Relaxed point defects in YTaO4 (C2/c)

Each is one defect in a periodic cell, named by the atoms that it adds and removes. Nearby atoms may have rearranged, and its site needn't be the most stable one. Unless it was free, the lattice is the bulk crystal's, which may come from another functional.

One O vacancy (O47Ta12Y12), relaxed in r2SCAN:
71
Lattice="-6.5891 0 7.6804 3.8965 -5.4831 7.6754 1.2038 0 23.0312" pbc="T T T"
O -2.446 -0.35 4.958
O -0.87 -2.307 6.375
Y 1.229 -1.453 6.727
Ta -2.261 -1.122 6.724
O 0.977 -3.189 8.309
O -2.096 -0.346 8.497
O -5.747 -0.36 8.794
O -4.167 -2.3 10.217
Y -2.071 -1.44 10.567
Ta -5.562 -1.12 10.571
O 3.104 -5.148 10.716
O 0.027 -2.304 10.918
O -2.333 -3.197 12.133
O -5.383 -0.35 12.342
Ta 3.275 -4.368 12.484
Y -0.23 -4.038 12.496
O -2.024 -0.309 12.609
O 1.875 -3.192 12.836
O -0.473 -2.292 14.094
O 3.454 -5.145 14.255
Y 1.619 -1.448 14.407
Ta -1.886 -1.106 14.396
O -0.202 -5.142 14.55
O -3.263 -2.279 14.81
O 1.378 -3.186 15.987
Ta -0.018 -4.367 16.319
Y -3.515 -4.046 16.327
O -5.321 -0.355 16.468
O -1.414 -3.184 16.672
O -3.777 -2.321 17.924
O 0.15 -5.141 18.09
Y -1.678 -1.46 18.234
Ta -5.169 -1.13 18.244
O 3.518 -5.148 18.379
O 0.432 -2.304 18.583
O -1.917 -3.187 19.819
O -4.969 -0.349 20.007
Ta 3.659 -4.378 20.164
Y 0.189 -4.041 20.152
O -1.63 -0.358 20.304
O 2.287 -3.166 20.504
O -0.069 -2.313 21.759
O 3.83 -5.138 21.95
Y 2.031 -1.449 22.079
Ta -1.467 -1.123 22.083
O 0.238 -5.156 22.202
O -2.862 -2.304 22.425
O 1.808 -3.257 23.642
O -1.294 -0.352 23.857
Ta 0.38 -4.389 23.976
Y -3.11 -4.048 24.005
O -4.913 -0.342 24.145
O -1.023 -3.201 24.361
O -3.369 -2.306 25.58
O 0.637 -5.168 25.73
Y -1.266 -1.456 25.925
Ta -4.761 -1.124 25.917
O 3.881 -5.153 26.033
O 0.839 -2.311 26.258
O -1.522 -3.201 27.495
O -4.604 -0.349 27.689
Ta 4.07 -4.39 27.821
Y 0.585 -4.051 27.827
O 2.69 -3.193 28.184
O 4.249 -5.139 29.605
O 0.619 -5.14 29.899
O -2.456 -2.3 30.102
Ta 0.791 -4.379 31.68
Y -2.677 -4.038 31.667
O -0.595 -3.181 32.019
O 0.958 -5.144 33.458
